Relaxed point defects in Mo2Si (I4/mcm)

Each is one defect in a periodic cell, named by the atoms that it adds and removes. Nearby atoms may have rearranged, and its site needn't be the most stable one. Unless it was free, the lattice is the bulk crystal's, which may come from another functional.

One Mo vacancy (Mo31Si16), relaxed in r2SCAN:
47
Lattice="5.9304 -5.9304 4.9219 5.9304 5.9304 4.9219 -5.9304 5.9304 4.9219" pbc="T T T"
Si 0.012 0.023 1.226
Mo 2.033 -0.932 2.461
Mo 0.919 2.03 2.505
Si 2.988 -2.953 3.696
Si 2.978 2.978 3.691
Mo 5.065 -3.83 4.922
Mo 3.853 -0.886 4.922
Mo 2.017 0.94 4.922
Mo -0.933 2.032 4.922
Mo 5.001 2.016 4.922
Mo 0.946 3.911 4.922
Mo -2.025 4.982 4.922
Mo 3.912 5.017 4.922
Si 2.988 -2.953 6.148
Si 5.947 -0.11 6.118
Si 2.978 2.978 6.153
Si 0.012 5.943 6.153
Mo 0.919 2.03 7.339
Mo -0.935 3.884 7.339
Mo 4.995 -2.046 7.427
Mo 2.033 -0.932 7.383
Mo 7.959 -0.936 7.372
Mo 3.927 0.962 7.383
Mo 6.851 2.023 7.371
Mo 4.989 3.885 7.395
Mo 2.029 4.994 7.394
Mo -2.004 6.892 7.383
Mo 3.906 6.872 7.394
Mo 0.92 7.954 7.395
Si 0.012 0.023 8.618
Si 5.943 0.013 8.613
Si 2.855 2.982 8.647
Si 0.017 5.82 8.647
Si 5.92 5.908 8.614
Si 2.943 8.885 8.614
Mo 2.08 0.887 9.844
Mo 7.982 0.947 9.844
Mo 4.981 2.036 9.844
Mo 6.862 3.889 9.844
Mo 3.888 4.985 9.844
Mo 2.019 6.853 9.844
Mo 0.924 9.827 9.844
Si 2.855 2.982 11.04
Si 5.92 5.908 11.073
Si 2.943 8.885 11.073
Mo 4.989 3.885 12.292
Mo 3.906 6.872 12.294

One Si vacancy (Mo32Si15), relaxed in r2SCAN:
47
Lattice="5.9304 -5.9304 4.9219 5.9304 5.9304 4.9219 -5.9304 5.9304 4.9219" pbc="T T T"
Mo 1.98 -0.921 2.375
Mo 0.921 1.98 2.375
Si 0 0 3.626
Si 2.978 -2.953 3.691
Si 2.953 2.978 3.691
Mo 3.901 -0.932 4.92
Mo 2.026 0.936 4.91
Mo -0.936 2.026 4.91
Mo 4.982 2.034 4.922
Mo 0.932 3.901 4.92
Mo -2.034 4.982 4.922
Mo 5.01 -3.95 5.008
Mo 3.95 5.01 5.008
Si 2.951 -2.951 6.152
Si 0 0 6.152
Si 5.93 0 6.152
Si -2.951 2.951 6.152
Si 2.951 2.951 6.152
Si 0 5.93 6.152
Mo 5.01 3.95 7.297
Mo 3.95 6.851 7.297
Mo 4.982 -2.034 7.383
Mo 2.026 -0.936 7.395
Mo 7.959 -0.932 7.384
Mo 3.901 0.932 7.384
Mo 0.936 2.026 7.395
Mo 6.879 2.034 7.383
Mo -0.932 3.901 7.384
Mo 2.034 4.982 7.383
Mo -2.034 6.879 7.383
Mo 0.932 7.959 7.384
Si 5.93 0 8.613
Si 2.978 2.953 8.613
Si 0 5.93 8.613
Si 2.953 8.883 8.613
Si 0 0 8.679
Mo 7.964 0.948 9.844
Mo 4.998 2.029 9.842
Mo 0.948 3.897 9.844
Mo 6.866 3.905 9.831
Mo 3.905 4.994 9.831
Mo 2.029 6.862 9.842
Mo 1.98 0.921 9.93
Mo 0.921 9.88 9.93
Si 2.98 2.98 11.074
Mo 4.994 3.905 12.317
Mo 3.905 6.866 12.317
